Relaxed crystal structures

Ag2SiSe3 (Imm2), relaxed in r2SCAN:
{"group": "Imm2", "cell": {"a": 3.882, "b": 12.09, "c": 6.307}, "sites": [["Ag", "4d", 0, 0.3476, 0], ["Si", "2a", 0, 0, 0.0349], ["Se", "2b", 0, 0.5, 0.3017], ["Se", "4d", 0, 0.1579, 0.216]]}

Cu2SiS3 (Cmc21), relaxed in r2SCAN:
{"group": "Cmc2_1", "cell": {"a": 3.612, "b": 19.123, "c": 6.068}, "sites": [["Si", "4a", 0, 0.1178, 0.01], ["Cu", "4a", 0, 0.4444, 0.0011], ["Cu", "4a", 0, 0.7779, 0.006], ["S", "4a", 0, 0.1126, 0.3572], ["S", "4a", 0, 0.4411, 0.3787], ["S", "4a", 0, 0.7821, 0.3768]]}

Cu2SiSe3 (Cc), relaxed in r2SCAN:
{"group": "Cc", "cell": {"a": 11.609, "b": 6.683, "c": 7.454, "beta": 120.83}, "sites": [["Si", "4a", 0.9884, 0.0831, 0.9886], ["Cu", "4a", 0.3401, 0.0896, 0.0241], ["Cu", "4a", 0.6713, 0.0777, -0.0061], ["Se", "4a", 0.1212, 0.0775, 0.3698], ["Se", "4a", 0.4625, 0.0902, 0.395], ["Se", "4a", 0.7952, 0.0887, 0.3666]]}

Au2SiSe3 (Cc), relaxed in PBEsol:
{"group": "Cc", "cell": {"a": 6.75, "b": 12.608, "c": 6.503, "beta": 93.91}, "sites": [["Au", "4a", -0.1791, 0.1466, -0.2272], ["Au", "4a", 0, 0.2782, 0.5], ["Si", "4a", -0.0403, 0.4245, -0.0748], ["Se", "4a", 0.2938, 0.4374, -0.0696], ["Se", "4a", 0.2945, 0.062, 0.0959], ["Se", "4a", 0.363, 0.2321, 0.5746]]}
